Relaxed structures from a DFT study of an O vacancy holding one H in amorphous InGaZnO4 of low density (5.53 g/cm³)

They can include metastable forms and reference structures, such as a clean host or a free molecule. Learned potentials proposed many of the starting structures, and made any amorphous part.

A periodic cell (Ga24HIn24O95Zn24, charge +1), relaxed in r2SCAN:
168
Lattice="13.1285 0 0 0 13.1285 0 0 0 13.1285" pbc="T T T"
O 1.668 11.879 0.019
Ga 11.532 0.298 0.051
O 2.829 2.289 0.105
Zn 6.182 3.539 0.114
O 7.694 0.075 0.208
Zn 1.469 0.768 0.346
Zn 0.08 10.714 0.305
O 1.299 7.56 0.369
O 11.271 11.565 0.42
In 5.692 9.925 0.557
Ga 5.999 0.405 0.739
O 0.476 4.168 0.756
O 6.128 7.981 0.829
O 3.594 9.648 0.823
O 2.857 5.285 0.932
In 10.06 6.551 0.91
Zn 9.943 10.052 0.867
O 5.195 11.903 1.01
O 12.864 1.065 1.072
O 5.844 5.173 1.113
Zn 9.441 2.857 1.229
O 10.671 4.456 1.247
O 8.04 10.537 1.212
O 10.766 8.476 1.319
Ga 2.26 8.643 1.543
In 3.202 11.621 1.508
Zn 1.127 5.941 1.743
Zn 12.57 8.292 1.721
Zn 3.869 1.933 1.923
Zn 12.924 2.704 1.919
O 0.747 9.8 1.954
O 2.604 0.435 2.094
Ga 4.277 5.099 2.125
O 5.717 1.242 2.352
O 8.778 6.368 2.49
In 6.761 6.93 2.528
O 12.838 6.681 2.765
O 3.886 3.518 2.975
O 2.399 7.586 3.016
O 9.665 2.662 3.105
O 4.825 6.388 3.324
In 7.791 10.765 3.27
Zn 10.863 4.213 3.38
O 12.717 3.601 3.497
O 7.307 8.789 3.54
O 3.074 10.923 3.468
O 5.942 11.62 3.821
Zn 1.894 0.223 3.857
Ga 6.024 0.37 3.942
Zn 1.226 10.378 3.905
Ga 3.685 7.495 4.288
In 9.346 6.923 4.42
Ga 12.777 7.457 4.422
O 11.054 8.109 4.371
O 7.777 0.485 4.49
O 9.353 11.073 4.55
Ga 8.916 1.962 4.576
O 7.226 6.396 4.642
Ga 4.477 10.753 4.625
O 1.802 1.891 4.729
O 4.574 0.973 4.921
O 0.699 8.877 4.927
O 4.709 8.93 4.89
O 1.019 12.06 4.902
In 3.655 3.004 5.005
Ga 0.605 3.25 4.956
O 10.375 5.194 4.978
Zn 10.281 9.59 5.291
O 2.02 4.352 5.442
Ga 6.976 4.817 5.428
In 6.712 8.527 5.531
O 7.984 3.234 5.553
O 5.265 4.271 5.745
Zn 9.033 12.554 5.726
O 10.032 1.128 5.839
O 0.024 6.359 5.898
O 3.2 6.887 6.016
O 8.775 8.251 6.091
O 12.457 3.3 6.307
O 4.327 11.512 6.293
Ga 1.728 5.842 6.406
Ga 4.202 0.337 6.631
O 6.97 10.457 6.553
In 11.567 5.228 6.674
Zn 0.308 9.386 6.674
Ga 1.209 12.32 6.713
O 11.464 9.9 6.782
In 11.713 1.524 6.988
O 4.012 2.408 7.168
O 7.616 5.187 7.161
O 12.654 12.875 7.268
O 2.525 0.256 7.411
Ga 8.37 3.492 7.404
Ga 5.275 3.729 7.518
O 6.258 7.787 7.482
O 1.385 10.709 7.605
Ga 5.699 11.324 7.655
Zn 11.265 11.645 7.7
O 9.296 11.905 7.657
O 10.505 6.708 7.811
In 4.391 7.046 7.774
Ga 8.305 10.281 7.825
O 5.572 0.055 7.859
In 8.265 7.023 7.856
O 6.748 2.882 8.275
O 1.59 5.735 8.278
Zn 2.656 1.952 8.45
O 4.595 5.109 8.531
O 0.122 8.512 8.496
In 11.116 8.671 8.47
Zn 2.954 10.21 8.688
O 11.902 4.769 8.813
O 3.028 8.213 8.788
O 9.001 8.892 8.823
O 0.952 2.49 8.891
O 11.316 1.467 9.064
Ga 1.427 7.396 9.121
O 4.75 10.634 9.133
O 7.197 11 9.142
Zn 5.796 1.429 9.228
In 10.301 3.212 9.219
O 11.584 10.65 9.382
Zn 8.391 12.566 9.392
Zn 0.345 10.368 9.466
H 7.701 2.746 9.689
In 0.724 4.378 9.736
Ga 10.659 5.971 9.655
O 8.752 6.153 9.772
Zn 6.054 9.488 10.048
O 4.212 2.419 10.107
O 8.447 2.796 10.334
O 1.947 10.784 10.314
O 6.963 0.409 10.401
In 13.049 1.356 10.359
O 11.059 7.634 10.425
In 4.327 4.637 10.533
Zn 5.558 12.083 10.571
O 0.819 6.884 10.793
O 6.747 7.947 10.796
O 10.419 4.532 10.986
In 8.822 8.04 11.003
O 9.379 12.512 11.089
O 2.32 4.488 11.241
O 1.801 0.829 11.278
O 12.895 3.252 11.27
In 11.096 11.132 11.33
O 4.125 6.57 11.425
Ga 2.299 12.153 11.386
O 6.212 4.704 11.498
In 8.343 4.726 11.457
O 4.051 12.79 11.506
O 12.292 12.931 11.524
Ga 3.768 1.515 11.696
Ga 12.528 7.767 11.714
O 6.23 10.622 11.772
In 8.484 1.326 11.888
O 12.621 9.597 11.918
O 9.453 9.823 11.941
Zn 2.402 6.764 12.124
In 8.065 11.396 12.346
In 5.995 6.693 12.359
In 11.843 4.352 12.633
O 8.515 6.549 12.553
O 5.344 1.813 12.815
O 11.839 6.462 12.807
O 10.295 1.62 12.998
O 8.087 3.196 13.008
Ga 2.065 3.942 12.991

A periodic cell (Ga24HIn24O95Zn24, charge +1), relaxed in HSE06:
168
Lattice="13.1285 0 0 0 13.1285 0 0 0 13.1285" pbc="T T T"
O 1.708 11.873 0.001
Ga 11.542 0.29 0.07
O 2.788 2.309 0.085
Zn 6.214 3.546 0.127
O 7.692 0.065 0.193
Zn 1.479 0.756 0.339
Zn 0.11 10.719 0.289
O 1.333 7.541 0.377
O 11.302 11.561 0.417
In 5.679 9.912 0.541
O 0.471 4.191 0.744
Ga 6.031 0.377 0.799
O 6.153 7.989 0.838
O 3.604 9.65 0.812
In 10.058 6.566 0.925
Zn 9.995 10.047 0.883
O 2.878 5.252 0.968
O 5.215 11.875 1.033
O 12.877 1.056 1.08
O 5.868 5.182 1.135
Zn 9.456 2.86 1.23
O 10.673 4.472 1.227
O 8.1 10.546 1.235
O 10.8 8.462 1.334
Ga 2.286 8.639 1.536
In 3.219 11.616 1.511
Zn 12.627 8.215 1.615
Zn 1.185 5.939 1.775
Zn 3.938 1.928 1.862
Zn 12.939 2.724 1.884
O 0.769 9.78 1.917
O 2.644 0.431 2.069
Ga 4.308 5.083 2.14
O 5.766 1.201 2.408
O 8.779 6.399 2.499
In 6.763 6.931 2.543
O 12.869 6.668 2.762
O 3.94 3.489 2.969
O 2.429 7.598 3.014
O 9.638 2.672 3.115
O 4.832 6.383 3.332
In 7.788 10.732 3.272
Zn 10.871 4.18 3.404
O 12.716 3.562 3.497
O 3.086 10.911 3.466
O 7.248 8.787 3.555
Zn 1.86 0.238 3.807
Zn 1.209 10.356 3.852
O 5.964 11.602 3.857
Ga 6.048 0.347 3.99
Ga 3.698 7.49 4.293
In 9.339 6.87 4.446
Ga 12.762 7.448 4.403
O 11.033 8.056 4.397
O 7.79 0.487 4.534
Ga 8.911 1.968 4.593
O 7.226 6.366 4.639
Ga 4.482 10.738 4.628
O 9.337 11.048 4.551
O 1.818 1.893 4.703
O 0.955 12.052 4.806
Ga 0.611 3.236 4.949
O 0.667 8.876 4.904
O 4.701 8.92 4.922
O 4.618 0.978 4.966
In 3.681 2.983 4.978
O 10.385 5.164 5.003
Zn 10.265 9.556 5.284
Ga 6.962 4.806 5.449
O 2.03 4.312 5.473
In 6.708 8.521 5.548
O 7.983 3.235 5.573
Zn 9.047 12.547 5.716
O 10.041 1.131 5.832
O 5.257 4.25 5.767
O 0.03 6.336 5.872
O 3.199 6.863 6.011
O 8.757 8.212 6.08
O 12.475 3.284 6.311
O 4.342 11.503 6.298
Ga 1.726 5.824 6.393
Ga 4.197 0.304 6.635
Zn 0.274 9.375 6.65
O 6.955 10.433 6.599
Ga 1.141 12.281 6.613
In 11.584 5.226 6.68
O 11.435 9.896 6.784
In 11.69 1.532 6.991
O 2.452 0.256 7.238
O 3.978 2.408 7.171
O 7.619 5.193 7.168
O 12.616 12.872 7.206
Ga 8.344 3.496 7.423
Ga 5.236 3.728 7.542
O 6.246 7.752 7.473
O 1.37 10.71 7.554
Ga 5.684 11.315 7.684
Zn 11.243 11.642 7.7
O 9.278 11.915 7.668
O 10.507 6.712 7.804
In 4.381 7.037 7.763
O 5.492 0.041 7.934
In 8.26 7.025 7.855
Ga 8.29 10.304 7.861
Zn 2.389 1.994 8.076
O 6.722 2.888 8.272
O 1.56 5.737 8.264
O 4.572 5.117 8.548
O 0.103 8.522 8.477
In 11.099 8.677 8.464
Zn 2.943 10.201 8.674
O 11.896 4.782 8.811
O 3.012 8.202 8.758
O 8.99 8.897 8.814
O 0.895 2.531 8.915
O 11.331 1.492 9.066
Ga 1.406 7.403 9.086
O 4.744 10.6 9.138
In 10.305 3.223 9.216
O 7.183 11.025 9.17
Zn 5.764 1.464 9.266
Zn 0.341 10.397 9.41
O 11.574 10.656 9.384
Zn 8.384 12.585 9.414
Ga 10.643 5.979 9.634
H 7.725 2.717 9.716
In 0.719 4.412 9.753
O 8.746 6.171 9.77
Zn 6.051 9.499 10.082
O 4.349 2.521 10.266
O 8.472 2.788 10.345
O 1.933 10.841 10.267
O 6.973 0.445 10.414
In 13.04 1.387 10.399
O 11.046 7.64 10.402
In 4.352 4.661 10.562
Zn 5.584 12.107 10.59
O 0.807 6.918 10.766
O 6.765 7.974 10.844
O 10.42 4.547 10.972
In 8.829 8.041 11.013
O 9.375 12.498 11.107
O 1.781 0.836 11.278
O 12.888 3.291 11.275
O 2.307 4.565 11.255
In 11.101 11.139 11.332
Ga 2.312 12.182 11.364
O 6.245 4.741 11.529
In 8.358 4.731 11.462
O 4.149 6.576 11.452
O 4.056 12.832 11.485
O 12.268 12.952 11.524
Ga 3.784 1.548 11.732
Ga 12.505 7.786 11.668
O 6.247 10.645 11.794
In 8.503 1.316 11.899
O 12.618 9.601 11.911
O 9.471 9.82 11.943
Zn 2.389 6.757 12.079
In 6.011 6.703 12.379
In 8.09 11.379 12.378
O 8.558 6.549 12.548
In 11.849 4.41 12.626
O 11.842 6.501 12.797
O 10.286 1.586 13.031
O 5.283 1.817 12.987
O 8.102 3.188 12.995
Ga 2.06 3.964 12.989

A periodic cell (Ga24HIn24O95Zn24, charge +1), relaxed in r2SCAN:
168
Lattice="13.1285 0 0 0 13.1285 0 0 0 13.1285" pbc="T T T"
O 1.683 11.803 0.017
O 2.825 2.302 0.061
Zn 6.154 3.544 0.136
O 7.726 0.031 0.296
Zn 1.541 0.732 0.32
O 11.391 11.708 0.33
O 1.292 7.548 0.401
Zn 13.127 10.726 0.364
O 0.392 4.1 0.629
O 2.928 5.299 0.644
In 10.077 6.449 0.579
In 5.599 9.9 0.637
O 6.052 7.952 0.686
O 10.804 8.432 0.701
Ga 5.998 0.36 0.765
O 12.937 1.109 0.981
O 5.831 5.186 1.135
O 5.135 11.877 1.068
O 10.599 4.488 1.246
Zn 0.23 6.023 1.177
O 3.497 9.552 1.209
Zn 9.359 2.878 1.287
O 7.881 10.362 1.354
In 3.144 11.594 1.607
Ga 1.989 8.611 1.712
Zn 9.234 8.994 1.69
Zn 3.886 1.961 1.839
Zn 13.042 2.664 1.942
Ga 4.162 5.137 2.001
O 2.617 0.453 2.069
O 8.743 7.026 2.091
O 0.534 9.824 2.062
Zn 11.945 8.668 2.254
O 5.716 1.251 2.357
In 6.622 6.925 2.409
O 12.62 6.857 2.753
O 3.819 3.563 2.88
O 9.739 2.679 3.126
O 4.614 6.535 3.162
Zn 10.922 4.274 3.33
O 12.787 3.712 3.411
O 2.12 7.753 3.423
In 7.692 10.849 3.402
O 7.103 8.832 3.532
O 10.378 8.817 3.478
O 2.887 11.145 3.658
Zn 1.894 0.234 3.841
O 5.832 11.674 3.866
Ga 5.999 0.419 3.967
Zn 0.984 10.571 3.997
O 7.368 6.133 4.223
In 9.323 7.061 4.156
Ga 0.413 7.395 4.217
Ga 3.694 7.537 4.386
O 7.763 0.497 4.5
Ga 8.954 1.934 4.561
O 1.792 1.951 4.621
Ga 4.36 10.842 4.711
O 9.208 11.158 4.704
O 10.511 5.471 4.795
O 0.108 9.09 4.835
O 4.561 1.015 4.942
In 3.664 3.016 4.915
Ga 0.648 3.334 4.889
O 0.762 12.285 4.91
O 4.636 9.021 4.955
Zn 10.329 9.674 5.196
Ga 7.022 4.754 5.279
O 2.074 4.376 5.44
O 8.029 3.195 5.525
In 6.7 8.686 5.549
O 5.281 4.291 5.613
O 10.085 1.117 5.827
O 0.233 6.422 5.801
O 8.785 8.175 5.9
Zn 8.966 12.617 5.874
O 3.28 6.894 6.098
O 12.43 3.362 6.189
O 4.365 11.604 6.37
Ga 1.852 5.804 6.501
In 11.646 5.365 6.553
O 7 10.534 6.625
Ga 4.234 0.434 6.693
Zn 0.229 9.411 6.704
Ga 1.234 12.344 6.709
In 11.847 1.51 6.81
O 11.354 9.912 6.793
O 7.652 5.235 6.977
O 3.947 2.475 7.106
O 1.583 10.636 7.233
O 2.533 0.287 7.435
Ga 8.287 3.521 7.398
Ga 5.209 3.795 7.401
O 6.316 7.777 7.384
O 12.698 12.895 7.422
In 8.353 7.026 7.697
Ga 5.704 11.412 7.742
O 10.618 6.776 7.75
Zn 11.306 11.62 7.779
O 9.322 12.001 7.804
O 5.617 0.15 7.913
In 4.468 7.134 7.88
Ga 8.328 10.37 7.908
O 6.66 2.989 8.155
O 1.536 5.752 8.321
Zn 2.734 1.959 8.532
O 4.535 5.138 8.47
In 11.134 8.702 8.536
O 0.154 8.577 8.555
Zn 2.918 10.273 8.572
O 11.852 4.714 8.709
O 8.999 8.873 8.718
O 0.932 2.455 8.755
O 3.032 8.26 8.797
O 11.293 1.466 8.981
In 10.155 3.233 9.175
Ga 1.457 7.42 9.183
O 4.717 10.665 9.164
O 7.179 11.019 9.209
H 10.787 0.696 9.284
Zn 6.048 1.567 9.274
O 11.563 10.63 9.463
Ga 10.686 5.956 9.609
O 8.775 6.115 9.607
Zn 8.342 12.553 9.572
In 0.649 4.332 9.679
Zn 0.262 10.111 9.976
O 4.207 2.38 10.077
Zn 6.011 9.538 10.118
O 1.921 10.912 10.162
In 0.091 1.275 10.259
O 8.538 2.651 10.348
O 6.913 0.402 10.518
In 4.26 4.597 10.468
O 11.068 7.582 10.462
O 6.68 7.894 10.633
Zn 5.594 12.082 10.693
O 10.406 4.565 10.949
O 0.875 6.947 10.856
In 8.752 7.989 10.877
O 12.82 3.126 11.124
O 2.252 4.372 11.116
O 9.381 12.541 11.221
O 1.872 0.788 11.269
In 8.256 4.559 11.267
O 4.101 6.558 11.293
O 12.224 12.986 11.322
In 11.01 11.055 11.443
Ga 2.351 12.103 11.402
O 6.136 4.629 11.472
O 4.074 12.756 11.606
Ga 3.804 1.495 11.692
O 9.316 9.794 11.709
Ga 12.524 7.711 11.808
O 12.723 9.575 11.835
In 8.489 1.329 11.936
O 6.253 10.599 11.875
Zn 2.48 6.749 12.227
In 5.985 6.657 12.223
O 8.434 6.417 12.353
In 11.648 3.921 12.578
In 8.153 11.281 12.561
O 12.013 6.194 12.757
O 5.337 1.787 12.861
Ga 2.028 3.94 12.908
Ga 11.616 0.382 13.034
O 10.454 1.837 12.951
O 8.048 3.176 13.058

A periodic cell (Ga24HIn24O95Zn24, charge +1), relaxed in HSE06:
168
Lattice="13.1285 0 0 0 13.1285 0 0 0 13.1285" pbc="T T T"
O 1.702 11.794 0.021
O 2.8 2.306 0.05
Zn 6.17 3.547 0.135
O 7.716 0.022 0.273
Zn 1.543 0.717 0.333
O 11.409 11.711 0.302
O 1.323 7.546 0.404
Zn 0.006 10.716 0.357
O 0.394 4.122 0.622
O 2.942 5.287 0.648
In 10.072 6.456 0.587
In 5.588 9.886 0.617
O 6.059 7.948 0.69
O 10.79 8.423 0.724
Ga 6.002 0.347 0.772
O 12.936 1.112 0.971
O 5.837 5.186 1.143
O 5.145 11.858 1.066
O 10.605 4.495 1.224
Zn 0.24 6.049 1.169
O 3.501 9.553 1.192
Zn 9.38 2.873 1.271
O 7.886 10.358 1.361
In 3.162 11.588 1.605
Ga 1.999 8.614 1.713
Zn 9.228 8.978 1.718
Zn 3.905 1.961 1.821
Zn 13.043 2.685 1.915
Ga 4.172 5.13 2.003
O 2.638 0.44 2.06
O 8.737 7.014 2.099
O 0.536 9.813 2.055
Zn 11.937 8.653 2.271
O 5.724 1.224 2.365
In 6.622 6.913 2.41
O 12.645 6.861 2.761
O 3.842 3.555 2.883
O 9.703 2.696 3.127
O 4.619 6.53 3.162
O 12.767 3.67 3.426
Zn 10.914 4.256 3.35
O 2.135 7.758 3.422
In 7.667 10.823 3.395
O 10.368 8.788 3.501
O 7.094 8.816 3.552
O 2.906 11.115 3.637
Zn 1.896 0.25 3.828
O 5.836 11.668 3.877
Ga 5.994 0.412 3.976
Zn 0.995 10.565 3.981
O 7.378 6.093 4.198
In 9.308 7.042 4.164
Ga 0.432 7.398 4.222
Ga 3.704 7.533 4.383
O 7.746 0.515 4.52
Ga 8.934 1.943 4.562
O 1.803 1.962 4.605
Ga 4.361 10.832 4.71
O 9.172 11.151 4.691
O 10.517 5.477 4.803
O 0.138 9.085 4.843
O 4.565 1.02 4.949
In 3.667 3.015 4.912
Ga 0.645 3.325 4.893
O 0.79 12.276 4.891
O 4.639 9.014 4.962
Zn 10.289 9.669 5.205
Ga 7.018 4.75 5.286
O 8.034 3.204 5.542
O 2.071 4.359 5.45
O 5.282 4.282 5.62
In 6.695 8.691 5.566
O 10.072 1.117 5.807
O 0.236 6.405 5.791
O 8.763 8.155 5.899
Zn 8.949 12.618 5.86
O 3.28 6.875 6.087
O 12.433 3.354 6.199
O 4.362 11.603 6.362
Ga 1.85 5.793 6.495
In 11.649 5.368 6.552
O 6.985 10.519 6.649
Ga 4.223 0.428 6.687
Zn 0.22 9.428 6.707
Ga 1.215 12.354 6.696
In 11.805 1.517 6.798
O 11.341 9.903 6.793
O 7.652 5.244 6.976
O 3.95 2.476 7.106
O 1.554 10.662 7.264
O 2.517 0.299 7.406
Ga 8.28 3.535 7.408
Ga 5.204 3.795 7.405
O 6.302 7.755 7.377
O 12.661 12.903 7.355
O 10.618 6.778 7.743
In 8.346 7.027 7.7
Ga 5.686 11.409 7.746
Zn 11.296 11.615 7.776
O 9.308 11.997 7.796
O 5.59 0.143 7.92
In 4.458 7.118 7.861
Ga 8.317 10.378 7.925
O 6.656 2.995 8.156
O 1.528 5.756 8.313
Zn 2.736 1.956 8.52
O 4.535 5.138 8.478
In 11.126 8.704 8.53
O 0.143 8.577 8.555
Zn 2.907 10.264 8.588
O 11.859 4.728 8.704
O 8.996 8.875 8.71
O 0.957 2.469 8.803
O 3.028 8.243 8.772
O 11.316 1.496 8.973
In 10.159 3.24 9.176
Ga 1.449 7.423 9.168
O 4.717 10.651 9.159
O 7.173 11.03 9.218
H 10.845 0.725 9.313
Zn 6.028 1.57 9.27
O 11.555 10.63 9.464
Ga 10.68 5.961 9.589
O 8.776 6.127 9.602
Zn 8.34 12.561 9.575
In 0.659 4.345 9.675
Zn 0.255 10.111 9.976
O 4.21 2.396 10.104
Zn 6.02 9.546 10.131
O 1.923 10.893 10.189
In 0.102 1.316 10.3
O 8.568 2.654 10.363
O 11.068 7.582 10.443
O 6.918 0.422 10.513
In 4.271 4.609 10.475
O 6.7 7.909 10.663
Zn 5.608 12.094 10.701
O 0.882 6.97 10.847
O 10.409 4.575 10.933
In 8.762 7.986 10.88
O 12.833 3.168 11.137
O 2.26 4.405 11.116
O 9.37 12.527 11.229
O 1.87 0.772 11.276
In 8.267 4.552 11.274
O 4.126 6.557 11.303
O 12.195 13.024 11.299
In 11.001 11.059 11.437
Ga 2.361 12.098 11.407
O 6.151 4.643 11.474
O 4.076 12.765 11.596
Ga 3.797 1.499 11.704
O 9.316 9.793 11.705
Ga 12.52 7.712 11.777
O 12.707 9.571 11.83
In 8.502 1.322 11.935
O 6.259 10.607 11.884
Zn 2.493 6.749 12.218
In 6 6.661 12.223
O 8.46 6.41 12.344
In 11.656 3.976 12.564
In 8.157 11.27 12.571
O 12.009 6.218 12.753
O 5.303 1.788 12.912
Ga 2.029 3.95 12.902
Ga 11.618 0.387 13.027
O 10.445 1.823 12.954
O 8.052 3.166 13.046
